Relaxed crystal structures

Sr2Cu2ZnO2S2 (I4/mmm), relaxed in r2SCAN+rVV10:
{"group": "I4/mmm", "cell": {"a": 3.981, "c": 17.598}, "sites": [["Sr", "4e", 0, 0, 0.4078], ["Cu", "4d", 0, 0.5, 0.25], ["Zn", "2a", 0, 0, 0], ["O", "4c", 0, 0.5, 0], ["S", "4e", 0, 0, 0.1733]]}

Sr2Cu2ZnO2S2 (I4/mmm), relaxed in HSEsol:
{"group": "I4/mmm", "cell": {"a": 3.963, "c": 17.511}, "sites": [["Sr", "4e", 0, 0, 0.4084], ["Cu", "4d", 0, 0.5, 0.25], ["Zn", "2a", 0, 0, 0], ["O", "4c", 0, 0.5, 0], ["S", "4e", 0, 0, 0.1726]]}

TlPbCuAs2S5 (P-1), relaxed in r2SCAN+rVV10:
{"group": "P-1", "cell": {"a": 7.779, "b": 8.034, "c": 8.967, "alpha": 65.41, "beta": 73.41, "gamma": 65.46}, "sites": [["Tl", "2i", 0.191, 0.3514, 0.3766], ["Pb", "2i", 0.2508, 0.0421, 0.904], ["Cu", "2i", 0.3833, 0.7626, 0.3921], ["As", "2i", 0.0481, 0.8719, 0.689], ["As", "2i", 0.4081, 0.4598, 0.8587], ["S", "2i", 0.1327, 0.6824, 0.95], ["S", "2i", 0.1354, 0.8462, 0.2627], ["S", "2i", 0.3142, 0.4148, 0.6681], ["S", "2i", 0.3275, 0.9195, 0.5709], ["S", "2i", 0.3717, 0.2018, 0.0833]]}

Ga2TeS2 (I41md), relaxed in r2SCAN+rVV10:
{"group": "I4_1md", "cell": {"a": 7.086, "c": 10.13}, "sites": [["Ga", "8b", 0, 0.2225, 0], ["Te", "4a", 0, 0, 0.588], ["S", "8b", 0, 0.2582, 0.2246]]}

KNdGeS4 (P21), relaxed in r2SCAN+rVV10:
{"group": "P2_1", "cell": {"a": 6.594, "b": 6.7, "c": 8.559, "beta": 107.63}, "sites": [["K", "2a", 0.2324, 0, 0.4349], ["Nd", "2a", 0.2708, 0.0134, 0.9465], ["Ge", "2a", 0.2799, 0.4831, 0.1844], ["S", "2a", 0.0815, 0.4805, 0.347], ["S", "2a", 0.0815, 0.432, 0.9272], ["S", "2a", 0.4767, 0.7436, 0.7691], ["S", "2a", 0.4826, 0.7528, 0.2156]]}

Ga2TeS2 (Cc), relaxed in r2SCAN+rVV10:
{"group": "Cc", "cell": {"a": 6.753, "b": 11.717, "c": 6.484, "beta": 109.26}, "sites": [["Ga", "4a", 0.0068, 0.417, 0.0014], ["Ga", "4a", 0, 0.745, 0], ["Te", "4a", 0.4015, 0.4204, 0.1716], ["S", "4a", 0.3745, 0.0799, 0.1197], ["S", "4a", 0.3735, 0.7555, 0.1192]]}
